Relaxed point defects in ScCuSi (Pnma)

Each is one defect in a periodic cell, named by the atoms that it adds and removes. Nearby atoms may have rearranged, and its site needn't be the most stable one. Unless it was free, the lattice is the bulk crystal's, which may come from another functional.

One Sc vacancy (Cu16Sc15Si16), relaxed in r2SCAN:
47
Lattice="-6.5534 0 7.1637 -6.5534 0 -7.1637 6.5534 -7.9432 0" pbc="T T T"
Si -1.465 -6.95 -6.419
Sc -3.318 -4.978 -5.756
Sc -6.59 -0.962 -4.943
Si -4.738 -2.984 -4.342
Cu -2.159 -6.95 -4.085
Cu -2.222 -2.971 -4.084
Cu -4.346 -4.968 -3.089
Cu -4.335 -1.02 -3.09
Si -1.83 -4.97 -2.826
Si -8.384 -0.987 -2.826
Si -1.809 -0.994 -2.826
Sc -6.526 -2.987 -2.162
Sc 0.027 -2.97 -2.162
Sc 3.256 -6.95 -1.46
Sc -3.186 -6.95 -1.43
Sc -3.246 -2.985 -1.412
Si -5.091 -4.973 -0.758
Si 1.444 -4.966 -0.769
Si -5.11 -0.992 -0.769
Cu -7.612 -4.963 -0.487
Cu -1.023 -4.986 -0.524
Cu -7.577 -0.971 -0.524
Cu -1.059 -0.995 -0.487
Cu 1.015 -6.95 0.44
Cu -5.483 -6.95 0.514
Cu -5.485 -2.985 0.502
Cu 1.068 -2.973 0.502
Si -1.454 -6.95 0.777
Si -8.006 -2.976 0.76
Si -1.453 -2.982 0.76
Sc -3.301 -4.983 1.408
Sc -9.854 -0.974 1.408
Sc -3.318 -0.979 1.408
Sc -6.59 -4.996 2.221
Sc -0.034 -4.968 2.159
Sc -6.587 -0.989 2.159
Si 1.796 -6.95 2.811
Si -4.738 -2.974 2.822
Si -4.678 -6.95 2.85
Cu -2.185 -6.95 3.078
Cu -2.222 -2.986 3.08
Cu -4.335 -4.938 4.074
Cu -4.346 -0.989 4.075
Si -1.809 -4.964 4.338
Sc 0.038 -6.95 4.994
Sc -3.246 -2.972 5.751
Si -5.091 -0.985 6.406

One Cu vacancy (Cu15Sc16Si16), relaxed in r2SCAN:
47
Lattice="-6.5534 0 7.1637 -6.5534 0 -7.1637 6.5534 -7.9432 0" pbc="T T T"
Sc -3.325 -4.965 -5.75
Sc -6.551 -0.907 -5.07
Si -4.752 -2.965 -4.345
Cu -2.208 -6.95 -4.095
Cu -2.21 -2.986 -4.088
Cu -4.329 -4.951 -3.094
Cu -4.344 -1.02 -3.056
Si -1.792 -4.968 -2.85
Si -8.346 -0.99 -2.85
Si -1.803 -1.002 -2.833
Sc 0.046 -6.95 -2.169
Sc -6.502 -2.98 -2.166
Sc 0.051 -2.978 -2.166
Sc -3.254 -6.95 -1.418
Sc 3.292 -6.95 -1.449
Sc -3.235 -2.986 -1.421
Si -5.085 -4.999 -0.742
Si 1.459 -4.95 -0.737
Si -5.095 -1.007 -0.737
Cu -7.602 -4.964 -0.503
Cu -1.056 -4.962 -0.505
Cu -7.61 -0.996 -0.505
Cu -1.049 -0.994 -0.503
Cu 1.053 -6.95 0.495
Cu -5.486 -3.003 0.5
Cu 1.068 -2.954 0.5
Si -1.47 -6.95 0.743
Si 5.014 -6.95 0.702
Si -8.023 -2.985 0.751
Si -1.47 -2.973 0.751
Sc -3.294 -4.968 1.436
Sc -9.847 -0.989 1.436
Sc -3.325 -0.993 1.414
Sc -6.551 -5.051 2.093
Sc -0.029 -4.961 2.163
Sc -6.582 -0.996 2.163
Si 1.798 -6.95 2.842
Si -4.752 -2.993 2.819
Si -4.687 -6.95 2.911
Cu -2.149 -6.95 3.081
Cu -2.21 -2.971 3.076
Cu -4.344 -4.938 4.108
Cu -4.329 -1.007 4.07
Si -1.803 -4.956 4.331
Sc 0.047 -6.95 5.08
Sc -3.235 -2.971 5.743
Si -5.085 -0.958 6.421

One Si vacancy (Cu16Sc16Si15), relaxed in r2SCAN:
47
Lattice="-6.5534 0 7.1637 -6.5534 0 -7.1637 6.5534 -7.9432 0" pbc="T T T"
Si -1.469 -6.95 -6.409
Sc -3.314 -4.947 -5.761
Sc -6.596 -1.005 -4.993
Si -4.759 -2.99 -4.326
Cu -2.239 -6.95 -4.091
Cu -2.213 -2.997 -4.063
Cu -4.327 -4.992 -3.095
Cu -4.352 -0.991 -3.069
Si -1.8 -4.986 -2.822
Si -8.354 -0.971 -2.822
Si -1.815 -0.997 -2.834
Sc 0.062 -6.95 -2.204
Sc -6.512 -2.981 -2.167
Sc 0.041 -2.976 -2.167
Sc -3.197 -6.95 -1.375
Sc 3.313 -6.95 -1.382
Sc -3.236 -3.004 -1.409
Si -5.057 -4.979 -0.751
Si -11.611 -0.978 -0.751
Si 1.456 -4.971 -0.74
Si -5.097 -0.986 -0.74
Cu -1.035 -5.051 -0.476
Cu -7.582 -4.949 -0.492
Cu -1.028 -1.009 -0.492
Cu -7.589 -0.906 -0.476
Cu -5.485 -6.95 0.491
Cu 1.024 -6.95 0.454
Cu -5.49 -2.994 0.497
Cu 1.063 -2.964 0.497
Si -1.473 -3.017 0.75
Si -8.026 -2.941 0.75
Sc -3.314 -1.01 1.402
Sc -3.318 -4.924 1.458
Sc -9.871 -1.033 1.458
Sc -0.049 -4.977 2.139
Sc -6.602 -0.981 2.139
Sc -6.596 -4.953 2.171
Si -4.729 -6.95 2.789
Si 1.766 -6.95 2.781
Si -4.759 -2.967 2.838
Cu -2.213 -2.96 3.1
Cu -2.329 -6.95 3.178
Cu -4.352 -4.966 4.095
Cu -4.327 -0.966 4.069
Si -1.815 -4.96 4.33
Sc 0.025 -6.95 4.956
Sc -3.236 -2.954 5.755
